Relaxed structures: Pm-3m TmIn3(110) on Fm-3m ScAs(100)

3 cells of TmIn3(110) on 6 of ScAs(100), with [1-11] along [011]; the film is strained by +4.0% and −1.9% in the plane and −0.5% along its normal. The learned potential PET-MAD placed the film on the substrate, for up to three pairs of terminations. DFT then relaxed up to 6 Å on each side of the interface, with the rest of the substrate held and the rest of the film rigid, and the same atoms of each slab alone.

The interface (30 As, 36 In, 30 Sc and 12 Tm atoms), relaxed in r2SCAN+rVV10:
108
Lattice="7.7361 0 0 0 11.6041 0 0 0 38.4" pbc="T T F"
As 1.936 1.936 6.714
As 5.804 1.936 6.714
As 1.936 5.804 6.714
As 5.804 5.804 6.714
As 1.936 9.672 6.714
As 5.804 9.672 6.714
Sc 3.866 0.005 6.894
Sc 7.734 0.005 6.894
Sc 3.866 3.873 6.894
Sc 7.734 3.873 6.894
Sc 3.866 7.741 6.894
Sc 7.734 7.741 6.894
As 3.867 0.001 9.533
As 7.735 0.001 9.533
Sc 1.934 1.936 9.512
Sc 5.802 1.936 9.512
As 3.867 3.869 9.533
As 7.735 3.869 9.533
Sc 1.934 5.804 9.512
Sc 5.802 5.804 9.512
As 3.867 7.737 9.533
As 7.735 7.737 9.533
Sc 1.934 9.672 9.512
Sc 5.802 9.672 9.512
Sc 0 0 12.251
Sc 3.868 0 12.251
As 1.934 1.934 12.251
As 5.802 1.934 12.251
Sc 0 3.868 12.251
Sc 3.868 3.868 12.251
As 1.934 5.802 12.251
As 5.802 5.802 12.251
Sc 0 7.736 12.251
Sc 3.868 7.736 12.251
As 1.934 9.67 12.251
As 5.802 9.67 12.251
As 0.001 7.737 14.946
As 0.003 0.024 14.987
As 3.864 0 14.986
Sc 1.948 1.934 14.989
Sc 5.789 1.937 14.99
As 7.735 3.846 14.989
As 3.872 3.872 14.988
Sc 1.936 5.796 14.974
Sc 5.804 5.799 14.955
As 3.868 7.736 14.968
Sc 1.933 9.675 14.953
Sc 5.801 9.677 14.973
Sc 7.735 7.743 17.532
Sc 7.712 0.014 17.621
Sc 0.023 3.854 17.623
Sc 3.839 3.943 17.612
Sc 3.871 7.739 17.615
Sc 3.9 11.534 17.609
As 1.919 5.832 17.8
As 5.839 5.804 17.779
As 5.816 9.647 17.788
As 1.902 9.673 17.774
As 2.006 1.919 17.973
As 5.734 1.953 17.962
Tm 3.905 1.942 20.433
In 1.3 3.959 20.369
In 6.52 11.54 20.391
Tm 6.422 5.785 20.487
In 3.908 7.755 20.549
Tm 1.392 9.716 20.489
In 3.848 4.831 21.833
In 3.965 10.669 21.838
In 6.478 2.881 21.94
In 1.307 6.792 21.93
In 6.508 8.71 21.927
In 1.337 1.015 21.953
Tm 6.484 0.024 23.627
In 3.907 1.953 23.601
Tm 1.327 3.879 23.62
In 6.491 5.799 23.625
In 1.324 9.705 23.626
Tm 3.908 7.751 23.664
In 1.353 0.98 25.17
In 6.461 2.926 25.171
In 3.91 4.822 25.168
In 1.31 6.787 25.169
In 6.503 8.719 25.169
In 3.903 10.683 25.169
In 6.486 0.017 26.804
Tm 3.907 1.952 26.804
In 1.328 3.885 26.804
Tm 6.486 5.819 26.804
In 3.907 7.753 26.804
Tm 1.328 9.688 26.804
In 1.361 0.972 28.448
In 3.94 4.84 28.448
In 6.519 8.709 28.448
In 6.446 2.937 28.456
In 1.289 6.805 28.456
In 3.867 10.673 28.456
Tm 6.487 0.016 29.981
Tm 1.329 3.884 29.981
Tm 3.908 7.752 29.981
In 3.906 1.949 30.309
In 6.485 5.817 30.309
In 1.328 9.685 30.309
In 1.372 0.951 31.643
In 6.448 2.952 31.641
In 3.951 4.819 31.643
In 1.291 6.82 31.641
In 6.53 8.687 31.643
In 3.869 10.688 31.641

The strained slab of Pm-3m TmIn3(110) alone (36 In and 12 Tm atoms), relaxed in r2SCAN+rVV10:
48
Lattice="7.7361 0 0 0 11.6041 0 0 0 25.6" pbc="T T F"
In 6.486 0.027 7.105
In 1.328 3.895 7.105
In 3.907 7.763 7.105
Tm 3.908 1.961 7.411
Tm 6.486 5.829 7.411
Tm 1.329 9.697 7.411
In 1.28 1.023 8.704
In 6.535 2.899 8.705
In 3.859 4.891 8.704
In 1.377 6.767 8.705
In 6.437 8.759 8.704
In 3.956 10.635 8.705
Tm 6.487 0.026 10.502
In 3.909 1.96 10.473
Tm 1.33 3.894 10.502
In 6.487 5.828 10.473
Tm 3.908 7.762 10.502
In 1.33 9.696 10.473
In 1.35 0.979 11.991
In 6.467 2.941 11.993
In 3.928 4.847 11.991
In 1.31 6.809 11.993
In 6.507 8.715 11.991
In 3.889 10.677 11.993
In 6.488 0.025 13.65
Tm 3.909 1.959 13.65
In 1.331 3.893 13.65
Tm 6.488 5.827 13.65
In 3.909 7.761 13.65
Tm 1.331 9.695 13.65
In 1.364 0.98 15.293
In 6.448 2.945 15.301
In 3.942 4.848 15.293
In 1.291 6.813 15.301
In 6.521 8.716 15.293
In 3.87 10.681 15.301
Tm 6.489 0.024 16.826
Tm 1.332 3.892 16.826
Tm 3.91 7.76 16.826
In 3.909 1.957 17.154
In 6.487 5.825 17.154
In 1.33 9.693 17.154
In 1.375 0.959 18.488
In 6.45 2.96 18.486
In 3.953 4.827 18.488
In 1.293 6.828 18.486
In 6.532 8.695 18.488
In 3.872 10.696 18.486

The interface (30 As, 36 In, 30 Sc and 12 Tm atoms), relaxed in r2SCAN+rVV10:
108
Lattice="7.7361 0 0 0 11.6041 0 0 0 38.4" pbc="T T F"
As 1.936 1.936 6.668
As 5.804 1.936 6.668
As 1.936 5.804 6.668
As 5.804 5.804 6.668
As 1.936 9.672 6.668
As 5.804 9.672 6.668
Sc 3.866 0.005 6.849
Sc 7.734 0.005 6.849
Sc 3.866 3.873 6.849
Sc 7.734 3.873 6.849
Sc 3.866 7.741 6.849
Sc 7.734 7.741 6.849
As 3.867 0.001 9.488
As 7.735 0.001 9.488
Sc 1.934 1.936 9.466
Sc 5.802 1.936 9.466
As 3.867 3.869 9.488
As 7.735 3.869 9.488
Sc 1.934 5.804 9.466
Sc 5.802 5.804 9.466
As 3.867 7.737 9.488
As 7.735 7.737 9.488
Sc 1.934 9.672 9.466
Sc 5.802 9.672 9.466
Sc 0 0 12.206
Sc 3.868 0 12.206
As 1.934 1.934 12.206
As 5.802 1.934 12.206
Sc 0 3.868 12.206
Sc 3.868 3.868 12.206
As 1.934 5.802 12.206
As 5.802 5.802 12.206
Sc 0 7.736 12.206
Sc 3.868 7.736 12.206
As 1.934 9.67 12.206
As 5.802 9.67 12.206
As 3.879 0.009 14.934
As 7.731 0.002 14.948
Sc 1.917 1.933 14.928
Sc 5.808 1.949 14.923
As 0.007 3.873 14.939
As 3.862 3.865 14.924
Sc 1.946 5.805 14.914
Sc 5.806 5.804 14.931
As 0.02 7.742 14.922
As 3.87 7.742 14.945
Sc 1.953 9.681 14.938
Sc 5.807 9.664 14.907
Sc 3.866 0.046 17.575
Sc 0.001 3.899 17.59
Sc 3.901 3.883 17.557
Sc 3.881 7.725 17.602
Sc 7.72 7.756 17.555
Sc 0.023 11.584 17.601
As 1.942 5.806 17.741
As 5.816 5.818 17.717
As 5.807 9.684 17.707
As 5.807 1.931 17.756
As 1.935 1.955 17.777
As 1.955 9.677 17.793
In 5.816 3.385 20.231
In 0.601 1.514 20.277
In 3.23 5.236 20.342
In 5.733 8.793 20.3
In 3.167 10.585 20.338
In 0.588 6.912 20.44
In 3.209 2.207 21.691
In 0.584 9.899 21.724
Tm 5.751 0.234 21.915
In 5.769 6.047 21.915
Tm 0.586 4.11 22.11
Tm 3.196 7.94 22.133
In 0.608 1.186 23.546
In 5.713 3.136 23.549
In 3.164 10.921 23.546
In 3.198 5.033 23.602
In 0.574 7.063 23.613
In 5.781 8.962 23.602
Tm 3.175 2.189 25.131
Tm 0.599 9.941 25.13
In 5.754 0.268 25.15
In 0.596 4.119 25.21
Tm 5.751 6.055 25.167
In 3.161 8.008 25.216
In 0.596 1.225 26.792
In 5.754 3.159 26.792
In 3.175 5.093 26.792
In 0.596 7.027 26.792
In 5.754 8.961 26.792
In 3.175 10.895 26.792
Tm 5.755 0.258 28.35
In 3.175 2.192 28.379
Tm 0.598 4.126 28.35
In 5.754 6.059 28.379
Tm 3.176 7.994 28.35
In 0.597 9.928 28.379
In 0.543 1.238 30.135
In 5.802 3.149 30.13
In 3.121 5.106 30.135
In 0.645 7.017 30.13
In 5.7 8.974 30.135
In 3.224 10.885 30.13
Tm 3.173 2.192 31.492
Tm 5.752 6.061 31.492
Tm 0.595 9.928 31.492
In 5.752 0.258 31.703
In 0.594 4.126 31.703
In 3.173 7.994 31.703

The strained slab of Pm-3m TmIn3(110) alone (36 In and 12 Tm atoms), relaxed in r2SCAN+rVV10:
48
Lattice="7.7361 0 0 0 11.6041 0 0 0 25.6" pbc="T T F"
In 0.646 1.273 7.135
In 5.695 3.128 7.135
In 3.225 5.141 7.135
In 0.538 6.996 7.135
In 5.803 9.009 7.135
In 3.116 10.864 7.135
In 3.171 2.201 8.529
In 5.749 6.069 8.529
In 0.592 9.937 8.529
Tm 5.749 0.267 8.816
Tm 0.592 4.135 8.816
Tm 3.17 8.003 8.816
In 0.639 1.204 10.328
In 5.701 3.197 10.328
In 3.218 5.072 10.328
In 0.544 7.065 10.328
In 5.796 8.94 10.328
In 3.123 10.933 10.328
In 5.749 0.267 11.934
In 0.592 4.135 11.934
In 3.17 8.003 11.934
Tm 3.17 2.201 11.953
Tm 5.749 6.069 11.953
Tm 0.592 9.937 11.953
In 0.591 1.234 13.573
In 5.748 3.168 13.573
In 3.17 5.102 13.573
In 0.591 7.036 13.573
In 5.748 8.97 13.573
In 3.17 10.904 13.573
Tm 5.75 0.266 15.132
Tm 0.593 4.134 15.132
Tm 3.171 8.002 15.132
In 3.17 2.2 15.161
In 5.749 6.068 15.161
In 0.591 9.936 15.161
In 0.537 1.247 16.916
In 5.797 3.158 16.912
In 3.116 5.115 16.916
In 0.64 7.026 16.912
In 5.695 8.983 16.916
In 3.218 10.894 16.912
Tm 3.168 2.201 18.273
Tm 5.747 6.069 18.273
Tm 0.59 9.937 18.273
In 5.746 0.267 18.484
In 0.589 4.135 18.484
In 3.168 8.003 18.484
